Relaxed structures: Bi(0001) on ZrO2(100) (polar orthorhombic hafnia structure)

The metal film is strained to fit the substrate, and the learned potential PET-MAD placed it. DFT then relaxed the substrate's upper half and the film's two nearest planes, with the rest of the film rigid.

The strained film alone (36 Bi atoms), relaxed in r2SCAN+rVV10:
36
Lattice="5.0613 5.0843 0 -10.1227 10.1686 0 0 0 33.6073" pbc="T T F"
Bi -0.039 1.289 17.896
Bi -3.406 4.667 17.91
Bi 0.791 5.536 17.91
Bi -6.802 8.066 17.923
Bi -2.568 8.918 17.895
Bi -5.939 12.293 17.926
Bi -0.965 3.732 19.545
Bi 3.246 4.599 19.537
Bi -4.335 7.131 19.531
Bi -0.136 7.987 19.544
Bi -7.733 10.522 19.552
Bi -3.494 11.349 19.555
Bi 1.37 2.671 22.108
Bi -2.005 6.061 22.108
Bi 2.213 6.908 22.108
Bi -5.379 9.45 22.108
Bi -1.161 10.297 22.108
Bi -4.535 13.687 22.108
Bi -0.318 0.976 23.721
Bi -3.692 4.366 23.721
Bi 0.526 5.213 23.721
Bi -7.066 7.755 23.721
Bi -2.848 8.603 23.721
Bi -6.222 11.992 23.721
Bi -1.161 3.518 26.12
Bi 3.057 4.366 26.12
Bi -4.535 6.908 26.12
Bi -0.318 7.755 26.12
Bi -7.91 10.297 26.12
Bi -3.692 11.145 26.12
Bi 1.37 2.671 27.733
Bi -2.005 6.061 27.733
Bi 2.213 6.908 27.733
Bi -5.379 9.45 27.733
Bi -1.161 10.297 27.733
Bi -4.535 13.687 27.733

The substrate's slab alone (64 O and 32 Zr atoms), relaxed in r2SCAN+rVV10:
96
Lattice="5.0613 5.0843 0 -10.1227 10.1686 0 0 0 33.6073" pbc="T T F"
O 0.03 1.287 5.5
O -5.031 6.371 5.5
O 0.03 6.371 5.5
O -5.031 11.456 5.5
O -2.561 4.002 5.714
O 2.501 4.002 5.714
O -7.622 9.087 5.714
O -2.561 9.087 5.714
Zr 1.214 2.564 6.45
Zr -3.847 7.648 6.45
Zr 1.214 7.648 6.45
Zr -3.847 12.732 6.45
Zr -1.223 5.182 6.616
Zr 3.838 5.182 6.616
Zr -6.284 10.267 6.616
Zr -1.223 10.267 6.616
O -2.308 6.746 7.29
O 2.753 6.746 7.29
O -7.369 11.83 7.29
O -2.308 11.83 7.29
O 0.113 3.856 7.591
O -4.948 8.941 7.591
O 0.113 8.941 7.591
O -4.948 14.025 7.591
O 0.116 1.322 8.09
O -4.946 6.407 8.09
O 0.116 6.407 8.09
O -4.946 11.491 8.09
O -2.267 4.3 8.458
O 2.794 4.3 8.458
O -7.329 9.384 8.458
O -2.267 9.384 8.458
Zr -1.218 2.582 9.055
Zr -6.279 7.666 9.055
Zr -1.218 7.666 9.055
Zr -6.279 12.751 9.055
Zr -3.897 5.119 9.337
Zr 1.164 5.119 9.337
Zr -8.959 10.203 9.337
Zr -3.897 10.203 9.337
O -2.884 6.916 9.902
O 2.177 6.916 9.902
O -7.946 12 9.902
O -2.885 12 9.902
O -0.193 3.813 10.425
O -5.254 8.898 10.425
O -0.193 8.898 10.425
O -5.254 13.982 10.425
O -0.193 1.271 10.615
O -5.254 6.356 10.615
O -0.193 6.356 10.615
O -5.254 11.44 10.615
O -2.868 4.337 11.105
O 2.193 4.337 11.105
O -7.93 9.421 11.105
O -2.869 9.421 11.105
Zr 1.165 2.571 11.699
Zr -3.896 7.655 11.699
Zr 1.165 7.655 11.699
Zr -3.897 12.74 11.699
Zr -1.221 5.112 11.976
Zr 3.84 5.112 11.976
Zr -6.282 10.197 11.976
Zr -1.221 10.197 11.976
O -2.277 6.817 12.58
O 2.784 6.817 12.58
O -7.338 11.902 12.58
O -2.277 11.902 12.58
O 0.116 3.861 12.944
O -4.945 8.946 12.944
O 0.116 8.946 12.944
O -4.945 14.03 12.944
O 0.109 1.308 13.447
O -4.953 6.393 13.447
O 0.109 6.393 13.447
O -4.953 11.477 13.447
O -2.315 4.186 13.733
O 2.746 4.185 13.733
O -7.377 9.27 13.733
O -2.315 9.27 13.733
Zr -1.225 2.631 14.419
Zr -6.286 7.715 14.419
Zr -1.225 7.715 14.419
Zr -6.286 12.799 14.419
Zr -3.847 5.098 14.579
Zr 1.214 5.098 14.579
Zr -8.909 10.182 14.579
Zr -3.847 10.182 14.579
O -2.559 6.532 15.32
O 2.502 6.532 15.32
O -7.62 11.616 15.32
O -2.559 11.616 15.32
O 0.027 3.823 15.531
O -5.034 8.908 15.531
O 0.027 8.908 15.531
O -5.034 13.992 15.531

The strained film alone (36 Bi atoms), relaxed in r2SCAN+rVV10:
36
Lattice="5.0613 5.0843 0 -10.1227 10.1686 0 0 0 33.6073" pbc="T T F"
Bi 1.102 2.431 17.394
Bi -2.272 5.821 17.394
Bi 1.945 6.668 17.394
Bi -5.647 9.21 17.394
Bi -1.429 10.058 17.394
Bi -4.803 13.447 17.394
Bi 0.173 4.886 19.026
Bi 4.391 5.733 19.026
Bi -3.201 8.275 19.026
Bi 1.016 9.123 19.026
Bi -6.576 11.665 19.026
Bi -2.358 12.512 19.026
Bi -1.783 2.876 21.639
Bi 2.434 3.723 21.639
Bi -5.158 6.265 21.639
Bi -0.94 7.113 21.639
Bi -8.532 9.655 21.639
Bi -4.314 10.502 21.639
Bi 0.747 2.028 23.252
Bi -2.627 5.418 23.252
Bi 1.591 6.265 23.252
Bi -6.001 8.807 23.252
Bi -1.783 9.655 23.252
Bi -5.158 13.044 23.252
Bi -0.096 4.571 25.65
Bi 4.121 5.418 25.65
Bi -3.471 7.96 25.65
Bi 0.747 8.808 25.65
Bi -6.845 11.35 25.65
Bi -2.627 12.197 25.65
Bi -1.783 2.876 27.263
Bi 2.434 3.723 27.263
Bi -5.158 6.265 27.263
Bi -0.94 7.113 27.263
Bi -8.532 9.655 27.263
Bi -4.314 10.502 27.263
